Relaxed point defects in SeGe7Cu24 (Imm2)

Each is one defect in a periodic cell, named by the atoms that it adds and removes. Nearby atoms may have rearranged, and its site needn't be the most stable one. Unless it was free, the lattice is the bulk crystal's, which may come from another functional.

Ge in place of one Se atom (Cu48Ge15Se), relaxed in PBEsol:
64
Lattice="8.32 -5.2068 0 8.32 5.2068 0 0 5.2068 9.0232" pbc="T T T"
Cu 5.204 1.304 0.747
Cu 13.523 1.304 0.747
Cu 9.364 -3.951 0.754
Ge 5.183 -1.3 0.774
Se 9.364 -1.299 0.758
Ge 13.545 -1.3 0.775
Cu 9.364 1.353 0.755
Ge 9.364 3.907 0.77
Cu 7.25 -2.614 1.54
Cu 3.124 -0.01 1.526
Cu 7.25 0.015 1.54
Cu 11.478 0.015 1.54
Cu 3.157 2.592 1.54
Cu 7.284 2.618 1.526
Cu 11.444 2.618 1.526
Cu 7.284 5.197 1.526
Cu 9.364 -2.622 3.022
Cu 5.196 0.008 2.998
Cu 9.364 0.023 3.022
Cu 13.532 0.008 2.998
Cu 5.212 2.6 2.998
Cu 9.364 2.605 2.995
Cu 13.516 2.6 2.998
Cu 9.364 5.211 2.995
Ge 3.123 1.301 3.746
Ge 7.285 1.307 3.746
Ge 11.443 1.307 3.746
Ge 7.285 6.508 3.746
Cu 7.284 -1.3 3.762
Cu 3.125 3.907 3.762
Cu 7.28 3.907 3.768
Cu 11.447 3.907 3.769
Ge 9.364 -1.3 5.29
Cu 5.204 1.304 5.262
Cu 9.364 1.304 5.263
Cu 13.524 1.304 5.262
Ge 5.196 3.907 5.293
Ge 9.364 3.907 5.268
Ge 13.532 3.907 5.292
Cu 9.364 6.51 5.263
Cu 7.292 -0.003 6.031
Cu 3.116 2.61 6.031
Cu 7.275 2.614 6.03
Cu 11.453 2.614 6.03
Cu 3.116 5.204 6.031
Cu 7.275 5.201 6.03
Cu 11.453 5.2 6.031
Cu 7.292 7.818 6.032
Cu 9.364 0.003 7.501
Cu 5.177 2.588 7.503
Cu 9.364 2.583 7.456
Cu 13.551 2.589 7.503
Cu 5.177 5.226 7.503
Cu 9.364 5.231 7.457
Cu 13.551 5.226 7.503
Cu 9.364 7.811 7.501
Cu 7.225 3.907 8.243
Cu 11.502 3.907 8.243
Ge 7.293 1.315 8.254
Cu 3.113 3.907 8.274
Ge 3.114 6.522 8.253
Ge 7.293 6.499 8.254
Ge 11.434 6.499 8.253
Cu 7.296 9.114 8.274

One Se vacancy (Cu48Ge14Se), relaxed in PBEsol:
63
Lattice="8.32 -5.2068 0 8.32 5.2068 0 0 5.2068 9.0232" pbc="T T T"
Cu 9.359 -3.952 0.744
Cu 5.204 1.238 0.737
Cu 9.359 1.349 0.744
Cu 13.524 1.366 0.737
Se 9.298 -1.302 0.768
Ge 13.531 -1.302 0.765
Ge 9.38 3.905 0.774
Cu 7.213 -2.586 1.524
Cu 3.15 -0.035 1.507
Cu 7.213 -0.018 1.524
Cu 11.487 0.02 1.532
Cu 3.167 2.584 1.532
Cu 7.278 2.609 1.52
Cu 11.47 2.639 1.507
Cu 7.278 5.201 1.52
Cu 9.377 -2.635 3.012
Cu 5.189 -0.038 2.952
Cu 9.377 0.031 3.012
Cu 13.534 0.034 2.976
Cu 5.214 2.569 2.976
Cu 9.351 2.601 2.993
Cu 13.509 2.642 2.952
Cu 9.351 5.209 2.993
Cu 7.28 -1.302 3.739
Ge 3.136 1.282 3.727
Ge 7.267 1.287 3.729
Ge 11.456 1.321 3.727
Cu 11.445 3.905 3.74
Ge 7.267 6.523 3.729
Cu 3.141 3.905 3.758
Cu 7.259 3.905 3.777
Ge 9.359 -1.302 5.289
Cu 5.204 1.31 5.26
Cu 9.357 1.3 5.254
Cu 13.523 1.294 5.26
Ge 5.193 3.905 5.317
Ge 9.369 3.905 5.278
Ge 13.522 3.905 5.288
Cu 9.357 6.51 5.254
Cu 7.275 -0.005 6.037
Cu 3.108 2.61 6.038
Cu 7.279 2.614 6.043
Cu 11.459 2.606 6.033
Cu 3.108 5.2 6.038
Cu 7.279 5.196 6.043
Cu 11.459 5.204 6.033
Cu 7.275 7.815 6.037
Cu 9.34 0.008 7.503
Cu 5.171 2.599 7.526
Cu 9.383 2.566 7.465
Cu 13.544 2.594 7.504
Cu 5.171 5.211 7.526
Cu 9.383 5.244 7.465
Cu 13.544 5.216 7.504
Cu 9.34 7.802 7.503
Ge 7.254 1.357 8.278
Cu 3.132 3.905 8.286
Cu 7.183 3.905 8.274
Cu 11.498 3.905 8.254
Ge 3.142 6.478 8.29
Ge 7.254 6.453 8.278
Ge 11.462 6.539 8.29
Cu 7.286 9.112 8.29
